Relaxed structures: I41/amd Zr9S2(001) on Fm-3m La(100)

2 cells of Zr9S2(001) on 13 of La(100), with [1-10] along [015]; the film is strained by −3.2% and −3.2% in the plane and +2.8% along its normal. The learned potential PET-MAD placed the film on the substrate, for up to three pairs of terminations. DFT then relaxed up to 6 Å on each side of the interface, with the rest of the substrate held and the rest of the film rigid, and the same atoms of each slab alone.

The strained slab of I41/amd Zr9S2(001) alone (24 S and 108 Zr atoms), relaxed in r2SCAN+rVV10:
132
Lattice="-11.1469 -7.4313 0 7.4313 -11.1469 0 0 0 26.88" pbc="T T F"
Zr 3.012 -11.634 6.637
Zr -2.893 -10.445 6.637
Zr -6.277 -9.77 6.637
Zr -1.035 -1.163 6.637
Zr -3.053 -17.602 7.47
Zr 1.303 -13.768 7.48
Zr -2.15 -13.069 7.476
Zr -7.98 -11.907 7.474
Zr 0.061 -11.038 7.483
Zr -9.228 -9.181 7.48
Zr 2.274 -9.009 7.474
Zr -1.189 -8.31 7.476
Zr -7.023 -7.144 7.482
Zr -0.285 -3.787 7.483
Zr -0.877 -15.682 8.273
Zr 0.997 -6.399 8.273
Zr -4.917 -11.76 8.546
Zr 5.038 -10.318 8.545
Zr -4.251 -8.457 8.546
Zr -3.059 -2.474 8.548
Zr -4.208 -15.014 8.617
Zr 4.33 -7.062 8.617
Zr -2.352 -5.725 8.617
Zr -4.958 -5.204 8.617
Zr 2.243 -11.476 9.614
Zr -2.122 -10.6 9.614
Zr -7.046 -9.617 9.613
Zr -0.264 -1.312 9.613
S -3.816 -17.301 9.947
S -7.209 -12.206 9.948
S -1.958 -8.011 9.949
S 2.08 -14.065 9.95
S -2.983 -13.052 9.953
S 3.103 -9.024 9.951
S -6.186 -7.166 9.953
S -1.124 -3.763 9.954
Zr -0.356 -13.078 10.243
Zr 0.477 -8.999 10.241
Zr -8.813 -7.142 10.242
Zr 1.503 -3.788 10.243
Zr -2.487 -15.357 11.098
Zr 2.608 -6.719 11.098
Zr -0.628 -6.068 11.096
Zr -6.682 -4.861 11.095
Zr -5.242 -13.338 11.359
Zr 5.363 -8.741 11.359
Zr -3.926 -6.882 11.36
Zr -3.384 -4.049 11.36
Zr 4.71 -11.966 12.218
Zr -4.58 -10.108 12.218
Zr -3.755 -18.187 12.428
Zr 2.022 -13.179 12.43
Zr -2.626 -12.25 12.434
Zr -7.267 -11.321 12.43
Zr 2.747 -9.829 12.431
Zr -1.898 -8.898 12.428
Zr -6.542 -7.971 12.431
Zr -0.768 -2.961 12.434
Zr 0.064 -11.04 12.635
Zr -9.225 -9.182 12.635
Zr -0.611 -14.3 13.469
Zr 0.732 -7.778 13.469
Zr -8.557 -5.92 13.469
Zr 1.247 -5.011 13.469
Zr -3.917 -15.074 13.746
Zr 4.037 -7.002 13.745
Zr -2.059 -5.785 13.746
Zr -5.252 -5.145 13.745
Zr -5.023 -12.174 14.561
Zr 5.144 -9.903 14.56
Zr -4.144 -8.046 14.56
Zr -3.165 -2.884 14.561
S -3.4 -17.388 14.892
S 1.665 -13.975 14.892
S -2.58 -13.15 14.901
S -7.624 -12.117 14.892
S 2.696 -8.927 14.898
S -1.543 -8.099 14.892
S -6.593 -7.069 14.898
S -0.722 -3.861 14.901
Zr 2.645 -11.53 15.228
Zr -2.523 -10.545 15.228
Zr -6.644 -9.672 15.228
Zr -0.665 -1.256 15.228
Zr -0.265 -12.633 16.015
Zr 0.384 -9.449 16.015
Zr -8.905 -7.591 16.015
Zr 1.593 -3.344 16.015
Zr -2.237 -15.411 16.35
Zr 2.355 -6.66 16.354
Zr -0.38 -6.122 16.35
Zr -6.934 -4.802 16.354
Zr -4.244 -17.475 17.395
Zr -5.516 -14.752 17.407
Zr 2.51 -13.889 17.393
Zr -3.309 -12.737 17.4
Zr -6.779 -12.032 17.393
Zr 3.429 -9.339 17.396
Zr -2.386 -8.186 17.395
Zr -5.86 -7.481 17.396
Zr -3.658 -5.463 17.407
Zr -1.452 -3.448 17.4
Zr 4.707 -11.962 17.487
Zr -4.582 -10.104 17.487
Zr 1.363 -11.3 18.333
Zr -1.247 -10.782 18.331
Zr -7.926 -9.442 18.333
Zr 0.611 -1.493 18.331
Zr -0.52 -13.94 18.659
Zr 0.641 -8.143 18.663
Zr -8.649 -6.286 18.663
Zr 1.338 -4.651 18.659
Zr -3.188 -15.222 19.34
Zr 3.31 -6.856 19.344
Zr -1.33 -5.933 19.34
Zr -5.979 -4.998 19.344
S -3.494 -17.682 20.003
S 1.76 -13.676 19.991
Zr -5.15 -12.923 19.988
S -2.527 -12.83 20.002
S -7.529 -11.818 19.991
S 2.648 -9.248 19.994
Zr 5.27 -9.153 19.989
S -1.636 -8.393 20.003
S -6.641 -7.39 19.994
Zr -4.019 -7.295 19.989
Zr -3.292 -3.634 19.988
S -0.67 -3.541 20.002
Zr 3.378 -11.696 20.244
Zr -3.248 -10.375 20.237
Zr -5.911 -9.838 20.244
Zr -1.39 -1.086 20.237

The interface (65 La, 24 S and 108 Zr atoms), relaxed in r2SCAN+rVV10:
197
Lattice="-11.1469 -7.4313 0 7.4313 -11.1469 0 0 0 40.32" pbc="T T F"
La -3.711 -14.883 7.269
La 0.005 -14.883 7.269
La -7.427 -11.167 7.269
La -3.711 -11.167 7.269
La 0.005 -11.167 7.269
La 3.72 -11.167 7.269
La -7.427 -7.452 7.269
La -3.711 -7.452 7.269
La 0.005 -7.452 7.269
La 3.72 -7.452 7.269
La -3.711 -3.736 7.269
La 0.005 -3.736 7.269
La 0.004 -0.02 7.269
La -1.851 -16.732 9.617
La -5.566 -13.016 9.617
La -1.851 -13.016 9.617
La 1.865 -13.016 9.617
La -9.282 -9.301 9.617
La -5.566 -9.301 9.617
La -1.851 -9.301 9.617
La 1.865 -9.301 9.617
La 5.58 -9.301 9.617
La -5.566 -5.585 9.617
La -1.851 -5.585 9.617
La 1.865 -5.585 9.617
La -1.851 -1.869 9.617
La -3.716 -14.863 12.335
La 0 -14.863 12.335
La -7.431 -11.147 12.335
La -3.716 -11.147 12.335
La 0 -11.147 12.335
La 3.716 -11.147 12.335
La -7.431 -7.431 12.335
La -3.716 -7.431 12.335
La 0 -7.431 12.335
La 3.716 -7.431 12.335
La -3.716 -3.716 12.335
La 0 -3.716 12.335
La 0 0 12.335
La 2.032 -5.515 14.346
La -1.902 -13.097 14.625
La -1.95 -16.856 14.926
La 1.831 -9.391 14.928
La -1.966 -9.31 14.947
La -9.118 -9.05 14.872
La -5.49 -9.247 15.008
La -1.449 -5.936 14.975
La -5.918 -5.758 15.005
La -5.623 -12.978 15.128
La 1.994 -12.862 15.074
La 5.32 -9.269 15.13
La -2.035 -1.641 15.288
La -3.631 -4.319 16.688
La -7.851 -10.837 17.144
La 2.599 -6.838 17.111
La 0.119 -3.802 17.176
La -3.833 -15.044 17.289
La -3.384 -11.358 17.284
La -0.192 -14.775 17.399
La 0.298 -11.027 17.463
La -11.049 -7.485 17.874
La -3.881 -7.977 18.227
La -0.465 -7.388 18.189
La -7.198 -7.283 18.19
La 3.908 -9.651 18.685
Zr 3.321 -12.854 18.875
Zr -6.398 -13.602 19.334
Zr -4.716 -4.503 19.492
Zr -5.861 -10.865 19.552
Zr -1.756 -3.535 19.809
Zr 2.225 -4.455 19.876
Zr -3.247 -13 19.976
S 5.638 -12.067 20.019
S -4.667 -15.362 20.084
Zr 0.237 -13.584 20.07
S 1.534 -11.265 20.087
S -3.478 -10.263 20.11
S -7.925 -9.409 20.069
S 2.308 -7.075 20.052
S -2.641 -6.021 20.073
S -7.115 -5.111 20.089
Zr -2.128 -15.728 20.43
Zr -1.064 -10.911 20.536
Zr 0.675 -1.873 20.596
Zr -0.093 -6.003 20.796
Zr 1.096 -8.984 21.306
Zr -4.285 -17.624 21.379
Zr -2.317 -8.251 21.377
Zr -8.294 -7.146 21.408
Zr -5.559 -9.03 21.645
Zr -5.041 -6.375 21.599
Zr 3.7 -11.062 21.669
Zr 4.259 -8.21 21.686
Zr -6.188 -12.338 22.429
Zr -4.388 -3.051 22.39
Zr 0.393 -15.479 22.599
Zr -4.26 -14.57 22.587
Zr -1.581 -13.288 22.612
Zr 1.065 -12.002 22.647
Zr -3.542 -11.091 22.605
Zr -8.167 -10.168 22.597
Zr 2.323 -6.175 22.593
Zr -2.454 -5.213 22.6
Zr -1.706 -1.825 22.595
Zr 0.292 -3.964 22.898
Zr -0.367 -7.214 23.65
Zr -2.246 -16.54 23.676
Zr -0.916 -9.998 23.68
Zr -10.223 -8.184 23.663
Zr 5.579 -9.894 23.975
Zr 2.395 -9.239 23.963
Zr -3.684 -8.033 23.951
Zr -6.904 -7.378 23.953
Zr 3.505 -12.145 24.76
Zr -5.784 -10.287 24.76
Zr 4.484 -6.984 24.76
Zr -4.805 -5.126 24.76
S -4.219 -15.391 25.1
S 1.057 -11.169 25.097
S -3.182 -10.341 25.091
S -8.232 -9.311 25.097
S 1.884 -6.928 25.091
S -2.361 -6.102 25.1
S -7.405 -5.07 25.091
S -1.324 -1.051 25.091
Zr 1.006 -13.771 25.427
Zr -4.163 -12.786 25.427
Zr 2.863 -4.482 25.427
Zr -2.305 -3.497 25.427
Zr -1.901 -14.874 26.24
Zr -1.26 -11.685 26.244
Zr -0.043 -5.585 26.24
Zr 0.598 -2.396 26.244
Zr -3.892 -17.662 26.521
Zr 0.732 -8.892 26.519
Zr -2.034 -8.373 26.521
Zr -8.557 -7.034 26.519
Zr 3.995 -9.562 27.354
Zr -5.294 -7.704 27.354
Zr -5.013 -15.034 27.564
Zr 5.207 -12.249 27.558
Zr 1.857 -11.52 27.559
Zr -4.082 -10.391 27.558
Zr -7.432 -9.662 27.559
Zr 2.782 -6.877 27.558
Zr -3.155 -5.745 27.564
Zr -6.507 -5.019 27.558
Zr -6.225 -12.348 27.774
Zr -4.367 -3.058 27.774
Zr -0.158 -13.548 28.654
Zr -3.003 -13.006 28.654
Zr 1.699 -4.259 28.654
Zr -1.145 -3.717 28.654
Zr -2.179 -16.31 28.876
Zr -0.972 -10.245 28.882
Zr -10.261 -8.387 28.882
Zr -0.321 -7.021 28.876
Zr 6.017 -9.976 29.746
Zr 1.978 -9.15 29.747
Zr -3.272 -8.118 29.746
Zr -7.311 -7.292 29.747
S 0.124 -15.792 30.04
S -4.112 -14.964 30.045
S 0.961 -11.595 30.047
S -3.276 -10.768 30.04
S -8.328 -9.737 30.047
S 1.982 -6.503 30.04
S -2.255 -5.675 30.045
S -1.418 -1.479 30.04
Zr 3.541 -11.85 30.33
Zr -5.748 -9.992 30.33
Zr 4.455 -7.283 30.33
Zr -4.834 -5.425 30.33
Zr -1.839 -14.599 31.393
Zr -1.316 -11.962 31.393
Zr 0.019 -5.31 31.393
Zr 0.542 -2.673 31.393
Zr 1.409 -13.872 31.474
Zr -4.562 -12.686 31.478
Zr -7.88 -12.014 31.474
Zr -2.704 -3.397 31.478
Zr -0.637 -8.627 31.672
Zr -9.926 -6.769 31.672
Zr 4.001 -9.567 32.415
Zr -5.288 -7.709 32.415
Zr -4.444 -15.82 32.479
Zr 6.04 -11.703 32.473
Zr 1.295 -10.745 32.488
Zr -3.249 -9.845 32.473
Zr -7.994 -8.887 32.488
Zr 1.955 -7.438 32.477
Zr -2.587 -6.531 32.479
Zr -7.334 -5.58 32.477
Zr -6.566 -14.073 33.359
Zr 3.413 -12.493 33.356
Zr -5.876 -10.635 33.356
Zr -4.708 -4.784 33.359

The strained slab of I41/amd Zr9S2(001) alone (24 S and 108 Zr atoms), relaxed in r2SCAN+rVV10:
132
Lattice="-11.1469 -7.4313 0 7.4313 -11.1469 0 0 0 26.88" pbc="T T F"
Zr -6.488 -13.62 6.504
Zr 3.337 -12.815 6.506
Zr -5.952 -10.957 6.505
Zr -4.63 -4.331 6.504
S -4.522 -15.22 6.899
Zr 0.169 -13.565 6.891
Zr -3.321 -12.87 6.892
S 5.768 -12.097 6.896
S 1.371 -11.216 6.899
S -3.521 -10.239 6.897
S -7.918 -9.358 6.899
S 2.229 -6.907 6.897
S -2.664 -5.93 6.899
S -7.06 -5.049 6.897
Zr 2.028 -4.276 6.891
Zr -1.463 -3.581 6.891
Zr -2.047 -15.565 7.527
Zr -1.104 -10.871 7.527
Zr -0.189 -6.275 7.527
Zr 0.754 -1.582 7.527
Zr -4.258 -17.512 8.22
Zr 1.109 -8.923 8.22
Zr -2.4 -8.223 8.22
Zr -8.18 -7.065 8.22
Zr 3.739 -10.816 8.492
Zr -5.55 -8.958 8.492
Zr 4.258 -8.188 8.491
Zr -5.031 -6.329 8.491
Zr -6.219 -12.29 9.299
Zr -4.362 -3.001 9.299
Zr 0.434 -15.439 9.489
Zr -4.296 -14.503 9.492
Zr -1.576 -13.217 9.492
Zr 1.145 -11.934 9.492
Zr -3.585 -10.995 9.488
Zr -8.144 -10.076 9.492
Zr 2.292 -6.151 9.488
Zr -2.437 -5.213 9.492
Zr 0.283 -3.928 9.492
Zr -1.727 -1.706 9.488
Zr -2.233 -16.48 10.549
Zr -0.918 -9.955 10.549
Zr -10.207 -8.098 10.549
Zr -0.375 -7.191 10.549
Zr 5.605 -9.83 10.838
Zr 2.392 -9.175 10.838
Zr -3.684 -7.972 10.838
Zr -6.898 -7.317 10.838
Zr 3.509 -12.083 11.648
Zr -5.78 -10.225 11.648
Zr 4.488 -6.922 11.648
Zr -4.801 -5.064 11.648
S -4.215 -15.329 11.988
S 1.061 -11.107 11.986
S -3.178 -10.279 11.979
S -8.228 -9.249 11.986
S 1.888 -6.866 11.98
S -2.357 -6.04 11.988
S -7.401 -5.008 11.98
S -1.32 -0.99 11.979
Zr 1.01 -13.709 12.315
Zr -4.159 -12.724 12.315
Zr 2.868 -4.42 12.315
Zr -2.301 -3.435 12.315
Zr -1.897 -14.812 13.129
Zr -1.255 -11.623 13.133
Zr -0.039 -5.523 13.129
Zr 0.602 -2.334 13.133
Zr -3.887 -17.6 13.41
Zr 0.737 -8.83 13.407
Zr -2.03 -8.311 13.41
Zr -8.552 -6.972 13.407
Zr 4 -9.5 14.242
Zr -5.289 -7.642 14.242
Zr 5.211 -12.187 14.447
Zr 1.861 -11.458 14.448
Zr -4.078 -10.33 14.447
Zr -7.428 -9.6 14.448
Zr 2.787 -6.815 14.446
Zr -6.503 -4.957 14.446
Zr -5.009 -14.973 14.452
Zr -3.151 -5.684 14.452
Zr -6.221 -12.286 14.662
Zr -4.363 -2.997 14.662
Zr -0.154 -13.486 15.543
Zr -2.999 -12.944 15.542
Zr 1.704 -4.197 15.543
Zr -1.141 -3.655 15.542
Zr -2.175 -16.248 15.764
Zr -0.968 -10.183 15.77
Zr -10.257 -8.325 15.77
Zr -0.317 -6.959 15.764
Zr 6.021 -9.914 16.635
Zr 1.982 -9.088 16.635
Zr -3.268 -8.056 16.635
Zr -7.307 -7.231 16.635
S 0.128 -15.731 16.929
S -4.108 -14.902 16.933
S 0.965 -11.533 16.935
S -3.272 -10.706 16.928
S -8.324 -9.675 16.935
S 1.986 -6.442 16.929
S -2.25 -5.613 16.933
S -1.414 -1.417 16.928
Zr 3.545 -11.789 17.218
Zr -5.744 -9.931 17.218
Zr 4.46 -7.221 17.218
Zr -4.829 -5.364 17.218
Zr -1.835 -14.537 18.281
Zr -1.311 -11.9 18.281
Zr 0.023 -5.248 18.281
Zr 0.546 -2.611 18.281
Zr 1.414 -13.811 18.362
Zr -4.558 -12.624 18.366
Zr -7.875 -11.953 18.362
Zr -2.7 -3.335 18.366
Zr -0.633 -8.565 18.561
Zr -9.922 -6.707 18.561
Zr 4.005 -9.505 19.304
Zr -5.284 -7.647 19.304
Zr -4.44 -15.758 19.367
Zr 6.044 -11.641 19.361
Zr 1.299 -10.683 19.376
Zr -3.245 -9.783 19.361
Zr -7.99 -8.825 19.376
Zr 1.959 -7.376 19.365
Zr -2.582 -6.469 19.367
Zr -7.33 -5.518 19.365
Zr -6.562 -14.011 20.247
Zr 3.417 -12.431 20.244
Zr -5.872 -10.573 20.244
Zr -4.704 -4.722 20.247
